Relaxed structures: P63/mmc V2AlC(0001) on P63/mmc Ru(0001)

12 cells of V2AlC(0001) on 13 of Ru(0001), with [1-100] along [7-5-20]; the film is strained by −2.4% and −2.4% in the plane and +1.4% along its normal. The learned potential PET-MAD placed the film on the substrate, for up to three pairs of terminations. DFT then relaxed up to 6 Å on each side of the interface, with the rest of the substrate held and the rest of the film rigid, and the same atoms of each slab alone.

The interface (24 Al, 24 C, 78 Ru and 48 V atoms), relaxed in r2SCAN+rVV10:
174
Lattice="-2.6992 9.3502 0 -6.7479 -7.0126 0 0 0 38.4" pbc="T T F"
Ru -6.747 -5.455 7.25
Ru -5.397 -3.118 7.25
Ru -6.747 -0.78 7.25
Ru -4.048 -0.78 7.25
Ru -1.349 -0.78 7.25
Ru -8.097 1.557 7.25
Ru -5.397 1.557 7.25
Ru -2.698 1.557 7.25
Ru -6.747 3.895 7.25
Ru -4.048 3.895 7.25
Ru -1.349 3.895 7.25
Ru -5.397 6.232 7.25
Ru -2.698 6.232 7.25
Ru -6.748 -3.896 9.302
Ru -4.049 -3.896 9.302
Ru -8.097 -1.558 9.302
Ru -5.398 -1.558 9.302
Ru -2.699 -1.558 9.302
Ru -6.748 0.78 9.302
Ru -4.049 0.78 9.302
Ru -1.349 0.78 9.302
Ru -8.097 3.117 9.302
Ru -5.398 3.117 9.302
Ru -2.699 3.117 9.302
Ru -4.049 5.455 9.302
Ru -2.699 7.792 9.302
Ru -6.749 -5.455 11.453
Ru -5.399 -3.118 11.453
Ru -6.749 -0.78 11.453
Ru -4.049 -0.78 11.453
Ru -1.35 -0.78 11.453
Ru -8.098 1.557 11.453
Ru -5.399 1.557 11.453
Ru -2.7 1.557 11.453
Ru -6.749 3.895 11.453
Ru -4.049 3.895 11.453
Ru -1.35 3.895 11.453
Ru -5.399 6.232 11.453
Ru -2.7 6.232 11.453
Ru -6.757 -3.887 13.61
Ru -4.048 -3.885 13.598
Ru -5.403 -1.557 13.591
Ru -2.705 -1.552 13.594
Ru -8.11 -1.547 13.589
Ru -6.749 0.794 13.574
Ru -4.043 0.774 13.588
Ru -1.343 0.793 13.61
Ru -8.092 3.138 13.591
Ru -5.387 3.133 13.593
Ru -2.697 3.122 13.607
Ru -4.052 5.467 13.594
Ru -2.708 7.81 13.594
Ru -6.735 -5.457 15.723
Ru -5.39 -3.139 15.71
Ru -6.758 -0.783 15.684
Ru -4.066 -0.816 15.695
Ru -1.374 -0.782 15.711
Ru -8.104 1.57 15.686
Ru -5.375 1.563 15.67
Ru -2.697 1.551 15.721
Ru -6.711 3.894 15.699
Ru -4.029 3.917 15.704
Ru -1.356 3.91 15.726
Ru -5.4 6.229 15.709
Ru -2.72 6.262 15.7
Ru -6.718 0.798 17.726
Ru -5.476 -1.619 17.828
Ru -8.115 -1.485 17.832
Ru -4.062 0.727 17.807
Ru -8.058 3.105 17.832
Ru -5.294 3.083 17.846
Ru -2.711 7.875 17.849
Ru -6.793 -3.932 17.854
Ru -3.999 -3.949 17.883
Ru -2.765 -1.597 17.885
Ru -1.34 0.831 17.858
Ru -2.636 3.084 17.867
Ru -4.042 5.516 17.893
V -5.439 -3.95 20
V -7.427 -2.084 20.025
V -4.697 -1.209 20.019
V -2.054 -0.471 19.994
V -6.832 0.678 20.028
V -4.102 1.558 20.023
V -8.887 2.627 20.034
V -6.19 3.465 20.01
V -3.456 4.202 19.998
V -5.449 6.161 20.017
V -2.766 6.858 20.02
V -1.396 2.264 20.081
C -7.012 -3.601 21.232
C -4.32 -2.783 21.179
C -6.331 -0.863 21.163
C -3.631 -0.034 21.186
C -0.966 0.702 21.23
C -8.39 1.069 21.177
C -5.704 1.878 21.154
C -2.974 2.664 21.223
C -7.742 3.819 21.192
C -5.024 4.591 21.171
C -2.286 5.334 21.185
C -4.315 7.317 21.177
V -5.884 -2.403 22.334
V -3.188 -1.624 22.327
V -7.922 -0.486 22.327
V -5.228 0.324 22.32
V -2.535 1.094 22.349
V -7.264 2.253 22.326
V -4.578 3.044 22.33
V -6.588 4.994 22.327
V -3.881 5.751 22.328
V -3.2 8.472 22.337
V -6.573 -5.148 22.354
V -1.853 3.82 22.351
Al -5.455 -3.974 24.509
Al -7.479 -2.026 24.509
Al -4.78 -1.247 24.509
Al -2.081 -0.467 24.509
Al -6.804 0.701 24.509
Al -4.105 1.481 24.509
Al -1.406 2.26 24.509
Al -8.829 2.649 24.509
Al -6.13 3.428 24.509
Al -3.431 4.208 24.509
Al -5.455 6.156 24.509
Al -2.756 6.935 24.509
V -6.581 -5.143 26.673
V -5.907 -2.416 26.673
V -3.208 -1.636 26.673
V -7.931 -0.468 26.673
V -5.232 0.312 26.673
V -2.533 1.091 26.673
V -7.256 2.259 26.673
V -4.557 3.039 26.673
V -1.858 3.818 26.673
V -6.581 4.987 26.673
V -3.882 5.766 26.673
V -3.207 8.493 26.673
C -7.031 -3.584 27.832
C -4.332 -2.805 27.832
C -6.357 -0.857 27.832
C -3.658 -0.078 27.832
C -0.958 0.701 27.832
C -8.381 1.091 27.832
C -5.682 1.87 27.832
C -2.983 2.649 27.832
C -7.706 3.818 27.832
C -5.007 4.597 27.832
C -2.308 5.377 27.832
C -4.332 7.324 27.832
V -5.455 -3.975 28.975
V -7.48 -2.027 28.975
V -4.78 -1.248 28.975
V -2.081 -0.469 28.975
V -6.805 0.7 28.975
V -4.106 1.479 28.975
V -1.406 2.258 28.975
V -8.829 2.648 28.975
V -6.13 3.427 28.975
V -3.431 4.206 28.975
V -5.455 6.154 28.975
V -2.756 6.933 28.975
Al -6.581 -5.147 31.186
Al -5.906 -2.419 31.186
Al -3.207 -1.64 31.186
Al -7.93 -0.472 31.186
Al -5.231 0.308 31.186
Al -2.532 1.087 31.186
Al -7.255 2.256 31.186
Al -4.556 3.035 31.186
Al -1.857 3.814 31.186
Al -6.581 4.983 31.186
Al -3.882 5.762 31.186
Al -3.207 8.489 31.186

The strained slab of P63/mmc V2AlC(0001) alone (24 Al, 24 C and 48 V atoms), relaxed in r2SCAN+rVV10:
96
Lattice="-2.6992 9.3502 0 -6.7479 -7.0126 0 0 0 25.6" pbc="T T F"
V -5.456 -3.972 7.239
V -7.48 -2.024 7.239
V -4.781 -1.244 7.239
V -2.082 -0.465 7.239
V -6.806 0.704 7.239
V -4.106 1.483 7.239
V -1.407 2.262 7.239
V -8.83 2.651 7.239
V -6.131 3.431 7.239
V -3.432 4.21 7.239
V -5.456 6.158 7.239
V -2.757 6.937 7.239
C -7.023 -3.584 8.323
C -4.324 -2.805 8.323
C -6.348 -0.857 8.323
C -3.649 -0.078 8.323
C -0.95 0.702 8.323
C -8.373 1.091 8.323
C -5.674 1.871 8.323
C -2.974 2.65 8.323
C -7.698 3.818 8.323
C -4.999 4.598 8.323
C -2.3 5.377 8.323
C -4.324 7.325 8.323
V -6.566 -5.144 9.495
V -5.892 -2.417 9.495
V -3.192 -1.637 9.495
V -7.916 -0.469 9.495
V -5.217 0.311 9.495
V -2.518 1.09 9.495
V -7.241 2.259 9.495
V -4.542 3.038 9.495
V -1.843 3.817 9.495
V -6.566 4.986 9.495
V -3.867 5.765 9.495
V -3.192 8.492 9.495
Al -5.449 -3.973 11.68
Al -7.473 -2.025 11.68
Al -4.774 -1.245 11.68
Al -2.075 -0.466 11.68
Al -6.798 0.702 11.68
Al -4.099 1.482 11.68
Al -1.4 2.261 11.68
Al -8.823 2.65 11.68
Al -6.123 3.429 11.68
Al -3.424 4.209 11.68
Al -5.449 6.157 11.68
Al -2.75 6.936 11.68
V -6.575 -5.142 13.845
V -5.901 -2.415 13.845
V -3.201 -1.635 13.845
V -7.925 -0.467 13.845
V -5.226 0.313 13.845
V -2.526 1.092 13.845
V -7.25 2.261 13.845
V -4.551 3.04 13.845
V -1.852 3.819 13.845
V -6.575 4.988 13.845
V -3.876 5.767 13.845
V -3.201 8.494 13.845
C -7.025 -3.583 15.003
C -4.326 -2.804 15.003
C -6.35 -0.856 15.003
C -3.651 -0.077 15.003
C -0.952 0.703 15.003
C -8.375 1.092 15.003
C -5.676 1.871 15.003
C -2.977 2.651 15.003
C -7.7 3.819 15.003
C -5.001 4.598 15.003
C -2.302 5.378 15.003
C -4.326 7.326 15.003
V -5.449 -3.974 16.147
V -7.473 -2.026 16.147
V -4.774 -1.247 16.147
V -2.075 -0.468 16.147
V -6.799 0.701 16.147
V -4.099 1.48 16.147
V -1.4 2.259 16.147
V -8.823 2.649 16.147
V -6.124 3.428 16.147
V -3.425 4.207 16.147
V -5.449 6.155 16.147
V -2.75 6.934 16.147
Al -6.574 -5.146 18.357
Al -5.9 -2.418 18.357
Al -3.201 -1.639 18.357
Al -7.924 -0.47 18.357
Al -5.225 0.309 18.357
Al -2.526 1.088 18.357
Al -7.249 2.257 18.357
Al -4.55 3.036 18.357
Al -1.851 3.815 18.357
Al -6.574 4.984 18.357
Al -3.875 5.763 18.357
Al -3.201 8.49 18.357
